Computed properties of RbKSe6At2 (R3)

This crystal was modelled from KO3At (R3c; itself a constructed crystal) by replacing 50% of the K by Na in an ordered pattern, then replacing O by Se, then replacing Na by Rb.

We optimised the atoms and lattice with plane-wave r2SCAN in our DFT code, keeping the symmetry. We then ran the hybrid PBE0 (VASP) on the result. For comparison we relaxed it with PBEsol (our DFT code).

Computing times, on virtual CPUs of a shared Intel Xeon server
Method | k-points | One run
r2SCAN (our DFT code) | 4×4×4 | 2.8 min on 4 CPUs
PBEsol (our DFT code) | 4×4×4 | 3.8 min on 2 CPUs
PBE0 (VASP) | 2×2×2 | not given
One run is the wall time to compute the 10-atom cell from scratch, at fixed geometry with those k-points, plus any analysis of its bands, orbitals and charges, which differs between methods.

Spin-orbit coupling splits the 6p bands of At by 2 eV or more, so the gaps, masses and densities of states of a method without it are rough. PBE0 is a global hybrid on PBE. PBE0 typically makes a semiconductor's gap 0.5 eV too wide.

The crystal is trigonal (R3). Its primitive cell in extended XYZ format, in Å:
10
Lattice="3.5989 2.0778 10.3299 -3.5989 2.0778 10.3299 0 -4.1557 10.3299" pbc="T T T"
Se 1.416 -0.109 19.293
Se -0.802 -1.172 19.293
Se -0.614 1.281 19.293
Se -2.769 0.936 14.315
Se 0.573 -2.866 14.315
Se 2.195 1.93 14.315
Rb 0 0 0.784
K 0 0 16.308
At 0 0 25.113
At 0 0 8.469

Property | r2SCAN | PBE0 | PBEsol
Band gap (eV) | 1.47 | 2.87 | 1.22
Formation energy (eV/atom) | −0.421 | n/a | −0.325
Volume per atom (Å³) | 46.35 | n/a | 44.29
Harmonic-mean electron mass (m_e) | 0.618 | n/a | 0.513
Harmonic-mean hole mass (m_e) | 4.37 | n/a | n/a

In r2SCAN the valence edge is mainly Se p and At p; the conduction edge is mainly Se p. AK13 in the program VASP disagrees on the harmonic-mean electron mass, giving 0.815 m_e. The hybrid HSE06 in our DFT code has no result, as it relaxes the crystal to another structure.

At 0 K, r2SCAN finds no imaginary vibration at the zone centre, though PBEsol finds almost no stiffness against one strain.